Relaxed structures from a DFT study of O on Te's site at the perfect screw dislocation in CdTe (F-43m)

They can include metastable forms and reference structures, such as a clean host or a free molecule. Learned potentials proposed many of the starting structures, and made any amorphous part.

The host after the guest has left (288 Cd and 288 Te atoms), relaxed in r2SCAN:
576
Lattice="24.4714 -22.6404 2.3182 23.7863 22.6404 -2.3204 0 0 18.5481" pbc="T T T"
Cd 33.035 11.827 -1.006
Te 14.268 10.794 -0.893
Te 30.36 10.865 -0.854
Te 19.629 7.026 -0.7
Cd 22.297 7.999 -0.677
Cd 16.941 11.737 -0.696
Cd 24.974 11.799 -0.679
Te 22.302 10.838 -0.632
Te 16.927 14.572 -0.55
Cd 27.635 15.586 -0.583
Te 24.96 14.634 -0.492
Cd 19.591 15.54 -0.451
Te 27.574 18.418 -0.28
Te 19.526 18.368 -0.155
Cd 22.19 19.337 -0.17
Te 2.285 -0.464 0.172
Cd 45.172 0.456 0.233
Te 42.504 -0.511 0.311
Cd 4.941 0.516 0.251
Cd 30.577 -3.176 0.434
Cd 14.463 -3.311 0.492
Te 10.3 -0.448 0.502
Cd 37.072 0.367 0.51
Te 4.897 3.343 0.536
Cd 39.739 4.197 0.647
Te 34.426 -0.653 0.781
Te 37.072 3.216 0.79
Cd 7.562 4.294 0.764
Te 7.56 7.128 0.849
Te 33.369 -7.959 0.903
Te 39.729 7.038 0.87
Cd 31.707 4.219 1.076
Cd 34.382 8.01 1.076
Cd 10.245 8.021 1.159
Te 12.941 3.239 1.329
Te 31.706 7.061 1.258
Te 34.369 10.851 1.287
Cd 11.917 -6.977 1.364
Cd 12.918 0.403 1.415
Cd 12.921 11.74 1.414
Te 9.246 -7.972 1.548
Cd 36.038 -7.115 1.494
Te 29.03 3.352 1.548
Te 15.613 7.003 1.464
Cd 26.324 8.037 1.536
Cd 29.009 11.809 1.486
Cd 15.627 4.163 1.587
Te 23.651 7.08 1.641
Cd 18.285 7.962 1.611
Te 18.285 10.801 1.626
Te 26.328 10.873 1.626
Te 11.934 -4.143 1.706
Te 20.985 3.268 1.74
Cd 23.65 4.244 1.728
Cd 20.954 11.767 1.692
Te 28.994 14.648 1.713
Te 35.989 -4.293 1.809
Cd 29.032 0.528 1.779
Cd 23.606 15.567 1.843
Cd 6.452 -3.24 1.941
Te 18.353 -0.561 1.881
Te 20.937 14.602 1.858
Te 26.386 -0.454 2.006
Cd 21.008 0.435 1.985
Cd 38.644 -3.346 2.113
Te 23.544 18.396 2.127
Cd 26.213 19.36 2.066
Te 46.53 -0.484 2.529
Cd 0.937 0.485 2.51
Te 23.909 -4.235 2.553
Cd 18.535 -3.343 2.558
Cd 26.566 -3.241 2.63
Te 6.284 -0.448 2.552
Cd 41.132 0.428 2.661
Te 21.342 -19.355 2.82
Cd 24.011 -18.39 2.79
Cd 23.964 -7.064 2.838
Te 15.879 -4.296 2.818
Te 38.471 -0.56 2.783
Cd 8.929 0.53 2.825
Te 24 -15.555 2.94
Te 21.298 -8.037 2.876
Te 32.053 -4.118 2.883
Te 41.099 3.261 2.941
Cd 18.621 -14.662 3.028
Cd 26.669 -14.585 2.983
Te 26.676 -11.747 2.984
Cd 21.299 -10.873 2.98
Te 29.359 -7.938 2.973
Te 18.625 -11.825 3.113
Cd 29.348 -10.779 3.107
Cd 15.923 -7.118 3.096
Te 8.916 3.353 3.094
Cd 35.74 4.194 3.137
Cd 32.032 -6.955 3.18
Cd 33.034 0.413 3.225
Cd 38.388 8.002 3.211
Te 34.708 -11.777 3.384
Cd 13.253 -10.825 3.434
Te 33.058 3.251 3.36
Te 35.718 7.036 3.369
Te 11.588 7.05 3.502
Te 13.253 -7.985 3.639
Cd 11.589 4.207 3.614
Cd 30.364 8.024 3.601
Cd 33.035 11.827 3.631
Te 14.267 10.794 3.744
Te 37.388 -8.065 3.82
Te 27.678 7.113 3.843
Cd 14.271 7.956 3.767
Te 30.36 10.865 3.783
Cd 7.884 -7.037 3.895
Te 14.31 -0.659 3.862
Te 16.961 3.202 3.928
Cd 27.671 4.278 3.877
Te 19.629 7.026 3.937
Cd 16.94 11.737 3.941
Cd 19.625 4.186 4.046
Cd 22.297 7.999 3.961
Te 22.302 10.838 4.006
Cd 24.974 11.799 3.958
Cd 40.055 -7.126 4.09
Cd 34.574 -3.299 4.136
Te 30.408 -0.44 4.101
Te 25.004 3.32 4.05
Te 16.926 14.572 4.087
Te 24.96 14.634 4.145
Cd 27.636 15.586 4.054
Te 7.818 -4.196 4.22
Cd 10.464 -3.187 4.157
Cd 16.954 0.355 4.155
Cd 19.591 15.54 4.186
Te 22.375 -0.497 4.33
Cd 25.03 0.492 4.306
Te 39.992 -4.302 4.416
Te 27.574 18.418 4.357
Cd 42.65 -3.324 4.499
Te 19.525 18.368 4.482
Cd 22.19 19.337 4.467
Cd 22.548 -3.299 4.849
Te 2.285 -0.464 4.809
Te 19.892 -4.285 4.891
Te 42.504 -0.511 4.948
Cd 4.941 0.516 4.888
Cd 45.172 0.455 4.87
Te 27.933 -4.186 4.983
Te 25.359 -19.326 5.098
Cd 14.462 -3.311 5.129
Cd 30.577 -3.178 5.072
Te 10.3 -0.448 5.139
Cd 37.07 0.367 5.148
Cd 19.986 -18.424 5.155
Cd 28.024 -18.357 5.176
Te 25.322 -7.987 5.17
Cd 19.945 -7.111 5.191
Te 4.897 3.342 5.173
Te 19.975 -15.589 5.334
Te 28.014 -15.522 5.304
Cd 22.648 -14.631 5.264
Te 22.652 -11.794 5.297
Cd 25.322 -10.825 5.296
Cd 27.994 -7.024 5.269
Cd 39.738 4.197 5.284
Te 30.687 -11.731 5.442
Cd 17.274 -10.892 5.442
Te 17.277 -8.057 5.407
Te 34.424 -0.652 5.418
Te 37.071 3.216 5.427
Cd 7.561 4.293 5.401
Cd 30.685 -14.569 5.473
Te 33.369 -7.959 5.54
Te 39.729 7.037 5.507
Te 7.56 7.128 5.486
Te 14.593 -11.8 5.725
Cd 33.366 -10.801 5.676
Cd 31.707 4.218 5.713
Cd 34.382 8.01 5.713
Cd 10.244 8.021 5.796
Te 31.706 7.06 5.894
Te 34.369 10.851 5.924
Cd 11.917 -6.978 6.001
Te 12.941 3.239 5.966
Cd 36.038 -7.115 6.131
Cd 12.918 0.403 6.052
Te 15.613 7.003 6.101
Cd 12.921 11.74 6.051
Cd 29.009 11.81 6.123
Te 9.246 -7.972 6.184
Te 29.03 3.352 6.185
Cd 15.627 4.163 6.225
Cd 18.285 7.963 6.248
Cd 26.324 8.037 6.173
Te 11.934 -4.143 6.343
Te 23.651 7.079 6.278
Te 18.285 10.801 6.262
Te 26.328 10.873 6.263
Cd 20.954 11.767 6.329
Te 28.994 14.648 6.35
Te 35.99 -4.294 6.446
Cd 29.032 0.528 6.415
Te 20.985 3.267 6.377
Cd 23.65 4.243 6.365
Te 18.353 -0.561 6.518
Te 20.937 14.602 6.495
Cd 23.606 15.567 6.48
Cd 6.452 -3.24 6.578
Te 26.385 -0.455 6.643
Cd 21.008 0.435 6.622
Cd 26.212 19.36 6.703
Cd 38.644 -3.345 6.75
Te 23.544 18.396 6.764
Cd 0.936 0.485 7.147
Te 23.908 -4.235 7.19
Cd 18.535 -3.343 7.195
Te 46.53 -0.485 7.166
Te 6.284 -0.448 7.189
Cd 26.565 -3.24 7.267
Cd 41.132 0.428 7.299
Cd 24.011 -18.39 7.427
Te 38.47 -0.56 7.419
Te 21.342 -19.355 7.457
Te 21.298 -8.037 7.513
Cd 23.964 -7.065 7.475
Te 15.879 -4.296 7.455
Te 32.052 -4.119 7.519
Cd 8.93 0.53 7.462
Te 24 -15.555 7.577
Cd 26.669 -14.586 7.62
Te 26.676 -11.747 7.621
Cd 21.298 -10.873 7.617
Te 29.359 -7.939 7.61
Te 41.098 3.261 7.579
Cd 18.62 -14.662 7.665
Cd 29.348 -10.78 7.745
Cd 15.923 -7.118 7.733
Te 8.916 3.353 7.731
Te 18.625 -11.825 7.75
Cd 32.031 -6.956 7.817
Cd 35.74 4.195 7.775
Cd 38.388 8.002 7.848
Cd 33.032 0.414 7.865
Te 34.708 -11.777 8.021
Te 33.058 3.252 7.997
Te 35.718 7.036 8.006
Cd 13.253 -10.825 8.071
Te 11.587 7.05 8.139
Cd 30.364 8.024 8.238
Te 13.253 -7.985 8.276
Cd 11.589 4.207 8.251
Cd 33.035 11.827 8.268
Cd 14.271 7.956 8.404
Te 14.267 10.794 8.38
Te 30.36 10.865 8.42
Te 37.387 -8.065 8.457
Cd 7.884 -7.037 8.532
Te 14.309 -0.659 8.499
Cd 27.671 4.278 8.514
Te 27.678 7.113 8.48
Te 16.961 3.202 8.565
Te 19.629 7.026 8.574
Cd 22.297 7.999 8.598
Te 22.302 10.838 8.642
Cd 16.94 11.738 8.578
Cd 24.974 11.799 8.595
Cd 40.054 -7.125 8.726
Te 30.407 -0.441 8.738
Te 25.004 3.32 8.687
Cd 19.625 4.186 8.683
Te 16.926 14.572 8.723
Cd 27.636 15.586 8.691
Cd 34.574 -3.301 8.773
Cd 10.464 -3.187 8.794
Cd 16.954 0.355 8.792
Te 24.96 14.634 8.782
Cd 19.59 15.541 8.823
Te 7.818 -4.196 8.857
Cd 25.03 0.492 8.943
Te 22.375 -0.497 8.967
Te 27.574 18.418 8.994
Te 39.992 -4.301 9.054
Cd 42.649 -3.324 9.136
Te 19.525 18.368 9.119
Cd 22.19 19.337 9.104
Te 2.285 -0.464 9.446
Te 19.892 -4.285 9.528
Cd 22.548 -3.299 9.486
Cd 4.941 0.516 9.525
Cd 45.171 0.455 9.507
Te 27.931 -4.186 9.62
Te 42.503 -0.511 9.585
Te 25.359 -19.327 9.735
Cd 30.575 -3.178 9.708
Cd 19.985 -18.424 9.792
Cd 28.023 -18.357 9.813
Te 25.321 -7.988 9.806
Cd 19.945 -7.111 9.828
Cd 14.462 -3.311 9.766
Te 10.3 -0.448 9.776
Cd 37.07 0.367 9.786
Te 4.897 3.342 9.81
Te 28.014 -15.522 9.941
Cd 22.647 -14.631 9.901
Te 22.652 -11.794 9.934
Cd 25.322 -10.826 9.933
Cd 27.993 -7.024 9.906
Cd 39.738 4.197 9.921
Te 19.975 -15.59 9.971
Te 17.277 -8.057 10.044
Cd 7.561 4.293 10.039
Cd 30.685 -14.569 10.11
Te 30.687 -11.731 10.079
Cd 17.274 -10.892 10.079
Te 34.424 -0.653 10.056
Te 37.072 3.216 10.064
Te 39.729 7.038 10.144
Te 7.56 7.128 10.123
Te 33.368 -7.959 10.177
Cd 33.366 -10.8 10.313
Cd 34.382 8.01 10.35
Te 14.593 -11.799 10.362
Cd 31.707 4.219 10.35
Cd 10.244 8.022 10.433
Te 31.706 7.061 10.532
Cd 11.917 -6.977 10.638
Te 12.941 3.239 10.603
Te 34.369 10.852 10.561
Cd 12.918 0.403 10.689
Te 15.613 7.003 10.738
Cd 12.921 11.74 10.688
Te 9.246 -7.971 10.821
Cd 36.038 -7.115 10.768
Te 29.03 3.353 10.822
Cd 26.324 8.037 10.81
Cd 29.009 11.809 10.76
Cd 15.627 4.163 10.862
Te 23.651 7.079 10.915
Cd 18.285 7.963 10.885
Te 18.285 10.801 10.899
Te 26.328 10.873 10.9
Te 11.934 -4.142 10.979
Te 20.985 3.267 11.014
Cd 23.65 4.243 11.002
Cd 20.954 11.767 10.966
Te 28.994 14.648 10.987
Te 35.989 -4.294 11.085
Cd 29.032 0.529 11.051
Te 20.937 14.602 11.131
Cd 23.606 15.567 11.117
Cd 6.452 -3.24 11.215
Te 18.353 -0.561 11.155
Te 26.385 -0.454 11.28
Cd 21.008 0.435 11.259
Cd 26.212 19.36 11.34
Cd 38.642 -3.344 11.387
Te 23.544 18.396 11.401
Te 23.907 -4.235 11.827
Cd 18.535 -3.343 11.832
Te 46.53 -0.484 11.803
Te 6.284 -0.448 11.826
Cd 0.936 0.485 11.784
Cd 26.564 -3.24 11.903
Cd 41.131 0.428 11.935
Te 21.341 -19.355 12.094
Cd 24.01 -18.391 12.064
Cd 23.964 -7.065 12.112
Te 15.879 -4.296 12.092
Te 38.47 -0.559 12.058
Cd 8.929 0.53 12.099
Te 24 -15.556 12.214
Te 21.297 -8.038 12.15
Te 29.358 -7.94 12.246
Te 32.051 -4.118 12.155
Te 41.099 3.261 12.216
Cd 18.62 -14.662 12.302
Cd 26.669 -14.586 12.257
Te 26.675 -11.748 12.258
Cd 21.298 -10.873 12.254
Te 18.625 -11.825 12.388
Cd 29.348 -10.78 12.381
Cd 15.923 -7.118 12.37
Te 8.916 3.353 12.368
Cd 35.739 4.196 12.411
Cd 32.03 -6.955 12.453
Cd 33.032 0.414 12.5
Cd 38.388 8.002 12.485
Te 33.058 3.253 12.635
Te 35.718 7.037 12.643
Te 34.708 -11.777 12.658
Cd 13.253 -10.824 12.708
Te 11.587 7.05 12.776
Te 13.253 -7.985 12.913
Cd 11.589 4.207 12.888
Cd 30.364 8.024 12.875
Cd 33.035 11.827 12.905
Cd 14.271 7.956 13.041
Te 14.267 10.794 13.018
Te 37.387 -8.065 13.095
Te 14.31 -0.659 13.136
Te 27.678 7.113 13.118
Te 30.36 10.865 13.058
Cd 7.884 -7.037 13.169
Te 16.961 3.202 13.202
Cd 27.671 4.278 13.151
Te 19.629 7.026 13.211
Cd 22.297 7.999 13.235
Cd 16.94 11.737 13.215
Cd 24.974 11.799 13.232
Te 25.004 3.32 13.325
Cd 19.626 4.186 13.32
Te 22.302 10.838 13.279
Cd 27.636 15.586 13.328
Cd 40.054 -7.126 13.364
Cd 34.573 -3.301 13.411
Cd 10.464 -3.187 13.431
Te 30.406 -0.439 13.375
Cd 16.954 0.355 13.429
Te 16.926 14.572 13.361
Te 24.96 14.634 13.419
Te 7.818 -4.196 13.494
Cd 19.591 15.54 13.46
Te 22.376 -0.497 13.604
Cd 25.031 0.492 13.581
Te 27.574 18.418 13.631
Te 39.992 -4.302 13.69
Cd 22.19 19.337 13.741
Cd 42.649 -3.324 13.773
Te 19.525 18.368 13.756
Cd 22.548 -3.299 14.123
Te 2.285 -0.464 14.083
Cd 45.171 0.455 14.144
Te 19.892 -4.285 14.166
Te 42.503 -0.511 14.222
Cd 4.941 0.516 14.162
Te 27.93 -4.187 14.257
Cd 30.573 -3.178 14.342
Te 25.359 -19.327 14.372
Cd 19.985 -18.424 14.429
Te 25.321 -7.988 14.444
Cd 14.463 -3.311 14.403
Te 10.3 -0.448 14.413
Cd 37.068 0.369 14.424
Te 4.897 3.342 14.447
Cd 28.023 -18.357 14.45
Cd 22.647 -14.631 14.538
Cd 19.945 -7.11 14.465
Cd 27.993 -7.025 14.543
Te 19.975 -15.589 14.608
Te 28.014 -15.522 14.578
Te 22.652 -11.794 14.571
Cd 25.321 -10.825 14.57
Cd 39.738 4.198 14.558
Cd 30.685 -14.569 14.747
Te 30.687 -11.731 14.716
Cd 17.274 -10.892 14.716
Te 17.277 -8.057 14.681
Te 34.422 -0.65 14.695
Te 37.072 3.217 14.701
Cd 7.561 4.293 14.676
Te 33.368 -7.959 14.814
Te 39.729 7.038 14.781
Te 7.56 7.128 14.76
Cd 33.365 -10.8 14.949
Te 14.593 -11.799 14.999
Cd 31.707 4.218 14.987
Cd 34.382 8.01 14.987
Cd 10.244 8.021 15.07
Te 12.941 3.239 15.24
Te 31.706 7.061 15.169
Te 34.369 10.851 15.198
Cd 11.917 -6.977 15.275
Cd 12.918 0.403 15.326
Cd 12.921 11.74 15.326
Cd 36.037 -7.116 15.405
Te 15.613 7.003 15.375
Cd 26.324 8.037 15.447
Cd 29.009 11.81 15.397
Te 9.246 -7.971 15.459
Te 29.03 3.353 15.46
Cd 15.627 4.163 15.498
Cd 18.285 7.963 15.522
Te 18.285 10.801 15.536
Te 26.328 10.874 15.537
Te 11.934 -4.142 15.617
Cd 23.65 4.244 15.639
Te 23.651 7.08 15.552
Cd 20.954 11.767 15.603
Te 28.994 14.648 15.624
Te 35.991 -4.296 15.721
Cd 29.035 0.529 15.689
Te 20.985 3.268 15.651
Te 18.353 -0.561 15.792
Te 20.937 14.602 15.768
Cd 23.606 15.567 15.754
Cd 6.452 -3.24 15.852
Te 26.387 -0.454 15.918
Cd 21.008 0.435 15.896
Cd 38.644 -3.346 16.025
Te 23.544 18.396 16.038
Cd 26.213 19.36 15.977
Te 46.53 -0.484 16.44
Cd 0.936 0.485 16.421
Te 23.908 -4.235 16.464
Cd 18.535 -3.343 16.469
Cd 26.566 -3.24 16.541
Te 6.284 -0.448 16.463
Cd 41.132 0.428 16.572
Te 21.341 -19.355 16.731
Cd 24.011 -18.39 16.701
Cd 23.964 -7.064 16.749
Te 15.879 -4.296 16.729
Te 38.471 -0.56 16.694
Cd 8.93 0.53 16.736
Te 21.298 -8.037 16.787
Te 32.053 -4.117 16.792
Te 24 -15.555 16.851
Cd 18.62 -14.662 16.939
Cd 26.669 -14.586 16.894
Te 26.676 -11.747 16.895
Cd 21.298 -10.873 16.891
Te 29.359 -7.939 16.884
Te 41.099 3.261 16.852
Te 18.625 -11.824 17.025
Cd 29.348 -10.779 17.018
Cd 15.923 -7.118 17.007
Te 8.916 3.353 17.005
Cd 35.74 4.195 17.048
Cd 32.032 -6.954 17.091
Cd 33.035 0.413 17.137
Cd 38.389 8.002 17.122
Te 34.708 -11.777 17.295
Cd 13.253 -10.825 17.345
Te 33.058 3.251 17.272
Te 35.718 7.037 17.28
Te 11.588 7.05 17.413
Cd 11.589 4.207 17.525
Cd 30.364 8.024 17.512
Te 13.253 -7.985 17.55
Te 37.388 -8.066 17.732
Cd 14.271 7.955 17.678
Cd 7.884 -7.037 17.806
Te 14.31 -0.659 17.773
Te 16.961 3.202 17.839
Cd 27.671 4.278 17.788
Te 27.678 7.113 17.754
Cd 40.055 -7.126 18.001
Cd 34.574 -3.3 18.045
Te 30.41 -0.437 18.014
Te 25.004 3.321 17.962
Cd 19.626 4.186 17.956
Te 7.818 -4.196 18.131
Cd 10.464 -3.188 18.068
Cd 16.954 0.355 18.066
Te 22.376 -0.497 18.241
Cd 25.03 0.493 18.217
Te 39.993 -4.302 18.328
Cd 42.649 -3.324 18.41
Te 19.892 -4.285 18.803
Cd 22.548 -3.299 18.76
Te 27.934 -4.185 18.895
Te 25.359 -19.326 19.009
Cd 19.986 -18.424 19.066
Cd 28.024 -18.357 19.087
Te 25.322 -7.987 19.081
Cd 19.946 -7.11 19.102
Te 19.975 -15.589 19.245
Te 28.014 -15.522 19.215
Cd 22.648 -14.631 19.175
Te 22.652 -11.793 19.208
Cd 25.322 -10.825 19.207
Cd 27.994 -7.023 19.18
Te 17.277 -8.057 19.318
Cd 30.685 -14.569 19.384
Te 30.687 -11.731 19.353
Cd 17.275 -10.892 19.353
Te 14.593 -11.799 19.636
Cd 33.366 -10.801 19.586
